Relaxed surfaces of Ca3ZnO (I4/mcm)

Miller indices refer to the conventional cell with roughly a = 6.8 Å, c = 9.7 Å. A slab's termination, or an adsorbate's site, needn't be the most stable one. Unless it was free, the lattice is the bulk crystal's, which may come from another functional.

A (110) slab (18 Ca, 6 O and 6 Zn atoms), relaxed in r2SCAN with the first 10 atoms held:
30
Lattice="6.8054 0 0 -0.0985 6.8047 0 0 0 27.1881" pbc="T T F"
Ca 1.677 1.701 12.287
O 0 0 12.512
Ca 5.079 1.701 12.512
O 3.353 3.402 12.512
Ca 1.627 5.103 12.512
Ca 5.03 5.103 12.737
Zn 3.403 0 14.901
Ca 0.158 0.16 14.901
Ca 3.195 3.242 14.901
Zn -0.049 3.402 14.901
Ca 5.03 5.103 7.563
Ca 1.677 1.701 7.839
Ca 5.079 1.701 7.753
O 3.371 3.42 7.832
Ca 1.627 5.103 7.753
O 6.689 6.787 7.832
Zn 3.393 0.009 10.021
Zn -0.04 3.393 10.021
Ca 3.485 3.536 10.121
Ca 6.575 6.671 10.121
Ca 5.03 5.103 17.146
Ca 5.079 1.701 17.269
Ca 1.627 5.103 17.269
O 0.007 0.007 17.357
Ca 1.677 1.701 17.423
O 3.346 3.395 17.357
Zn 6.735 3.423 19.353
Zn 3.325 6.784 19.353
Ca 3.412 3.462 19.758
Ca 6.648 6.745 19.758

A (100) slab (24 Ca, 8 O and 8 Zn atoms), relaxed in r2SCAN:
40
Lattice="6.7559 0 0 0 9.6936 0 0 0 28.2135" pbc="T T F"
Ca 2.151 0 7.752
Ca 4.605 4.847 7.752
Ca 0 2.423 8.962
Ca 0 7.27 8.962
O 0.281 0 9.073
O 6.475 4.847 9.073
Zn 3.378 2.423 9.282
Zn 3.378 7.27 9.282
Ca 4.976 0 10.394
Ca 1.78 4.847 10.394
Ca 1.564 0 10.972
Ca 5.192 4.847 10.972
O 3.422 0 12.447
Zn 0 2.423 12.405
Ca 3.378 2.423 12.434
O 3.334 4.847 12.447
Zn 0 7.27 12.405
Ca 3.378 7.27 12.434
Ca 5.296 0 13.862
Ca 1.46 4.847 13.862
Ca 1.918 0 14.352
Ca 4.838 4.847 14.352
O 0.044 0 15.766
Ca 0 2.423 15.779
Zn 3.378 2.423 15.808
O 6.712 4.847 15.766
Ca 0 7.27 15.779
Zn 3.378 7.27 15.808
Ca 4.942 0 17.242
Ca 1.814 4.847 17.242
Ca 1.598 0 17.82
Ca 5.158 4.847 17.82
Zn 0 2.423 18.932
Zn 0 7.27 18.932
O 3.659 0 19.141
O 3.097 4.847 19.141
Ca 3.378 2.423 19.251
Ca 3.378 7.27 19.251
Ca 5.529 0 20.462
Ca 1.227 4.847 20.462

A (112) slab (24 Ca, 8 O and 8 Zn atoms), relaxed in r2SCAN with the first 16 atoms held:
40
Lattice="6.8054 0 0 0 9.5544 0 0 0 28.6293" pbc="T T F"
Ca 3.708 7.166 12.453
O 3.55 0 12.613
Zn 0.148 2.389 12.613
O 3.55 4.777 12.613
Zn 0.148 7.166 12.613
Ca 3.392 2.389 12.774
Ca 5.276 0 14.315
Ca 5.276 4.777 14.315
Ca 1.874 5.002 14.315
Ca 1.874 9.329 14.315
Ca 0.355 2.389 15.855
O 0.197 0 16.016
Zn 3.6 2.389 16.016
O 0.197 4.777 16.016
Zn 3.6 7.166 16.016
Ca 0.039 7.166 16.176
Ca 5.054 0.004 7.812
Ca 5.054 4.774 7.812
Ca 0.431 2.389 8.998
O 0.049 0.022 9.241
O 0.049 4.755 9.241
Ca 0.314 7.166 9.156
Zn 3.858 7.166 9.424
Zn 3.82 2.389 9.465
Ca 1.99 0.009 10.724
Ca 1.99 4.769 10.724
Ca 5.425 0.145 11.034
Ca 5.425 4.633 11.034
Ca 2.099 0 17.586
Ca 2.099 4.777 17.586
Ca 5.469 0.13 17.914
Ca 5.469 4.647 17.914
Zn 0.534 2.389 19.174
Zn 0.519 7.166 19.176
O 3.524 0.013 19.387
O 3.524 4.765 19.387
Ca 3.896 7.166 19.486
Ca 3.804 2.389 19.616
Ca 1.727 4.82 20.814
Ca 1.727 9.511 20.814
